Relaxed crystal structures

NaLiNb2O4 (P-3m1), relaxed in r2SCAN:
{"group": "P-3m1", "cell": {"a": 2.93, "c": 10.978}, "sites": [["Li", "1a", 0, 0, 0], ["Na", "1b", 0, 0, 0.5], ["Nb", "2d", "2/3", "1/3", 0.2369], ["O", "2d", "1/3", "2/3", 0.1171], ["O", "2d", "1/3", "2/3", 0.3563]]}

NaSrNb3Te3O18 (P-3m1), relaxed in r2SCAN:
{"group": "P-3m1", "cell": {"a": 7.335, "c": 7.524}, "sites": [["Sr", "1a", 0, 0, 0], ["Na", "1b", 0, 0, 0.5], ["Nb", "3e", 0.5, 0, 0], ["Te", "3f", 0.5, 0, 0.5], ["O", "6i", 0.2029, 0.7971, 0.9632], ["O", "6i", 0.2005, 0.7995, 0.5427], ["O", "6i", 0.4673, 0.5327, 0.2587]]}

Ca2Nb3W3O18 (P-3m1), relaxed in r2SCAN:
{"group": "P-3m1", "cell": {"a": 7.293, "c": 7.561}, "sites": [["Ca", "1a", 0, 0, 0], ["Ca", "1b", 0, 0, 0.5], ["Nb", "3e", 0.5, 0, 0], ["W", "3f", 0.5, 0, 0.5], ["O", "6i", 0.1988, 0.8012, 0.9567], ["O", "6i", 0.2018, 0.7982, 0.539], ["O", "6i", 0.4677, 0.5323, 0.2583]]}

NaCaNb3W3O18 (P-3m1), relaxed in r2SCAN:
{"group": "P-3m1", "cell": {"a": 7.32, "c": 7.562}, "sites": [["Ca", "1a", 0, 0, 0], ["Na", "1b", 0, 0, 0.5], ["Nb", "3e", 0.5, 0, 0], ["W", "3f", 0.5, 0, 0.5], ["O", "6i", 0.1998, 0.8002, 0.9592], ["O", "6i", 0.2081, 0.7919, 0.5372], ["O", "6i", 0.469, 0.531, 0.2582]]}

NaCaNb3Te3O18 (P-3m1), relaxed in r2SCAN:
{"group": "P-3m1", "cell": {"a": 7.293, "c": 7.51}, "sites": [["Ca", "1a", 0, 0, 0], ["Na", "1b", 0, 0, 0.5], ["Nb", "3e", 0.5, 0, 0], ["Te", "3f", 0.5, 0, 0.5], ["O", "6i", 0.2001, 0.7999, 0.9612], ["O", "6i", 0.2002, 0.7998, 0.5443], ["O", "6i", 0.4663, 0.5337, 0.2585]]}

Na2Ca2Nb6W3Te3O36 (P-3m1), relaxed in r2SCAN:
{"group": "P-3m1", "cell": {"a": 7.307, "c": 15.074}, "sites": [["Na", "1a", 0, 0, 0], ["Na", "1b", 0, 0, 0.5], ["Ca", "2c", 0, 0, 0.2481], ["Te", "3e", 0.5, 0, 0], ["W", "3f", 0.5, 0, 0.5], ["Nb", "6i", 0.5002, 0.4998, 0.2497], ["O", "6i", 0.2003, 0.7997, 0.9783], ["O", "6i", 0.4671, 0.5329, 0.1205], ["O", "6i", 0.2007, 0.7993, 0.2705], ["O", "6i", 0.8007, 0.1993, 0.2309], ["O", "6i", 0.5314, 0.4686, 0.3788], ["O", "6i", 0.2079, 0.7921, 0.4811]]}

Na2Sr2Nb6W3Te3O36 (P-3m1), relaxed in r2SCAN:
{"group": "P-3m1", "cell": {"a": 7.352, "c": 15.118}, "sites": [["Na", "1a", 0, 0, 0], ["Na", "1b", 0, 0, 0.5], ["Sr", "2c", 0, 0, 0.2463], ["Te", "3e", 0.5, 0, 0], ["W", "3f", 0.5, 0, 0.5], ["Nb", "6i", 0.5, 0.5, 0.2495], ["O", "6i", 0.2005, 0.7995, 0.979], ["O", "6i", 0.468, 0.532, 0.1202], ["O", "6i", 0.2025, 0.7975, 0.2686], ["O", "6i", 0.797, 0.203, 0.232], ["O", "6i", 0.5285, 0.4715, 0.3788], ["O", "6i", 0.2087, 0.7913, 0.4829]]}

Sr3LaTa3Nb6Te3O36 (P-3m1), relaxed in r2SCAN:
{"group": "P-3m1", "cell": {"a": 7.381, "c": 15.266}, "sites": [["Sr", "1a", 0, 0, 0], ["La", "1b", 0, 0, 0.5], ["Sr", "2c", 0, 0, 0.2403], ["Te", "3e", 0.5, 0, 0], ["Ta", "3f", 0.5, 0, 0.5], ["Nb", "6i", 0.5016, 0.4984, 0.2517], ["O", "6i", 0.1986, 0.8014, 0.98], ["O", "6i", 0.469, 0.531, 0.1178], ["O", "6i", 0.2022, 0.7978, 0.264], ["O", "6i", 0.7978, 0.2022, 0.2283], ["O", "6i", 0.5299, 0.4701, 0.3748], ["O", "6i", 0.1968, 0.8032, 0.4811]]}

NaSrNb3Te3O18 (P-3m1), relaxed in PBEsol:
{"group": "P-3m1", "cell": {"a": 7.332, "c": 7.523}, "sites": [["Sr", "1a", 0, 0, 0], ["Na", "1b", 0, 0, 0.5], ["Nb", "3e", 0.5, 0, 0], ["Te", "3f", 0.5, 0, 0.5], ["O", "6i", 0.2028, 0.7972, 0.9625], ["O", "6i", 0.1991, 0.8009, 0.546], ["O", "6i", 0.4657, 0.5343, 0.2575]]}

LaNb3Te3O18 (P-3m1), relaxed in PBEsol:
{"group": "P-3m1", "cell": {"a": 7.291, "c": 7.475}, "sites": [["La", "1a", 0, 0, 0], ["Nb", "3e", 0.5, 0, 0], ["Te", "3f", 0.5, 0, 0.5], ["O", "6i", 0.1972, 0.8028, 0.9602], ["O", "6i", 0.202, 0.798, 0.5495], ["O", "6i", 0.4653, 0.5347, 0.2533]]}

La2Nb6W3Te3O36 (P-3m1), relaxed in r2SCAN:
{"group": "P-3m1", "cell": {"a": 7.327, "c": 14.995}, "sites": [["La", "2c", 0, 0, 0.2373], ["Te", "3e", 0.5, 0, 0], ["W", "3f", 0.5, 0, 0.5], ["Nb", "6i", 0.5001, 0.4999, 0.2498], ["O", "6i", 0.2035, 0.7965, 0.9772], ["O", "6i", 0.4671, 0.5329, 0.1221], ["O", "6i", 0.1973, 0.8027, 0.2686], ["O", "6i", 0.8019, 0.1981, 0.2295], ["O", "6i", 0.5304, 0.4696, 0.3766], ["O", "6i", 0.2123, 0.7877, 0.4823]]}

NaLa2Nb6W3Te3O36 (P-3m1), relaxed in PBEsol:
{"group": "P-3m1", "cell": {"a": 7.316, "c": 15.076}, "sites": [["Na", "1b", 0, 0, 0.5], ["La", "2c", 0, 0, 0.2216], ["Te", "3e", 0.5, 0, 0], ["W", "3f", 0.5, 0, 0.5], ["Nb", "6i", 0.4985, 0.5015, 0.2479], ["O", "6i", 0.2015, 0.7985, 0.975], ["O", "6i", 0.4615, 0.5385, 0.1249], ["O", "6i", 0.1894, 0.8106, 0.2687], ["O", "6i", 0.7971, 0.2029, 0.2278], ["O", "6i", 0.5267, 0.4733, 0.3776], ["O", "6i", 0.2088, 0.7912, 0.4838]]}

NaSr3Nb6W3Te3O36 (P-3m1), relaxed in r2SCAN:
{"group": "P-3m1", "cell": {"a": 7.368, "c": 15.202}, "sites": [["Na", "1a", 0, 0, 0], ["Sr", "1b", 0, 0, 0.5], ["Sr", "2c", 0, 0, 0.2339], ["Te", "3e", 0.5, 0, 0], ["W", "3f", 0.5, 0, 0.5], ["Nb", "6i", 0.4989, 0.5011, 0.2484], ["O", "6i", 0.2003, 0.7997, 0.98], ["O", "6i", 0.4678, 0.5322, 0.1227], ["O", "6i", 0.2008, 0.7992, 0.2704], ["O", "6i", 0.7959, 0.2041, 0.2337], ["O", "6i", 0.5272, 0.4728, 0.3803], ["O", "6i", 0.2051, 0.7949, 0.4834]]}

NaSr3Nb6W3Te3O36 (P1), relaxed in r2SCAN:
{"group": "P1", "cell": {"a": 5.479, "b": 5.48, "c": 26.888, "alpha": 90.03, "beta": 90.01, "gamma": 119.93}, "sites": [["Na", "1a", 0, 0, 0], ["Sr", "1a", 0.9818, 0.9861, 0.5011], ["Sr", "1a", 0.9844, 0.986, 0.7533], ["Sr", "1a", 0.9836, 0.9873, 0.2498], ["Nb", "1a", 0.3115, 0.6557, 0.2027], ["Nb", "1a", 0.3161, 0.6522, 0.7079], ["Nb", "1a", 0.6499, 0.3201, 0.5466], ["Nb", "1a", 0.6604, 0.3283, 0.0444], ["Nb", "1a", 0.9818, 0.9854, 0.375], ["Nb", "1a", 0.9952, 0.9947, 0.88], ["W", "1a", 0.3313, 0.6591, 0.9595], ["W", "1a", 0.6466, 0.3209, 0.2923], ["W", "1a", 0.9844, 0.9866, 0.6273], ["Te", "1a", 0.3159, 0.6523, 0.4575], ["Te", "1a", 0.6534, 0.322, 0.7961], ["Te", "1a", 0.9766, 0.9887, 0.1224], ["O", "1a", 0.1036, 0.3099, 0.9211], ["O", "1a", 0.1201, 0.8196, 0.9263], ["O", "1a", 0.1372, 0.3182, 0.4186], ["O", "1a", 0.1446, 0.8236, 0.4209], ["O", "1a", 0.1511, 0.8073, 0.1593], ["O", "1a", 0.1515, 0.8228, 0.6667], ["O", "1a", 0.1574, 0.3115, 0.6689], ["O", "1a", 0.1666, 0.2918, 0.1688], ["O", "1a", 0.2628, 0.1416, 0.0754], ["O", "1a", 0.2997, 0.1464, 0.5819], ["O", "1a", 0.3233, 0.149, 0.3325], ["O", "1a", 0.3278, 0.1596, 0.8373], ["O", "1a", 0.4697, 0.9955, 0.7532], ["O", "1a", 0.4726, 0.4673, 0.9945], ["O", "1a", 0.4726, 0.9869, 0.2481], ["O", "1a", 0.479, 0.4851, 0.7556], ["O", "1a", 0.4818, 0.4842, 0.4972], ["O", "1a", 0.485, 0.484, 0.2526], ["O", "1a", 0.4884, 0.9772, 0.4994], ["O", "1a", 0.4943, 0.9664, 0.0018], ["O", "1a", 0.6094, 0.8032, 0.9138], ["O", "1a", 0.6441, 0.8183, 0.4171], ["O", "1a", 0.6691, 0.8287, 0.6711], ["O", "1a", 0.6846, 0.8208, 0.1715], ["O", "1a", 0.7716, 0.6717, 0.0809], ["O", "1a", 0.7873, 0.1642, 0.0934], ["O", "1a", 0.8123, 0.6633, 0.5834], ["O", "1a", 0.8183, 0.1509, 0.5852], ["O", "1a", 0.8235, 0.1425, 0.3273], ["O", "1a", 0.8261, 0.1468, 0.829], ["O", "1a", 0.8292, 0.6492, 0.3312], ["O", "1a", 0.8386, 0.6604, 0.832], ["O", "1a", 0.9636, 0.4782, 0.7493], ["O", "1a", 0.9767, 0.4825, 0.247], ["O", "1a", 0.9848, 0.4801, 0.006], ["O", "1a", 0.9954, 0.4911, 0.5008]]}
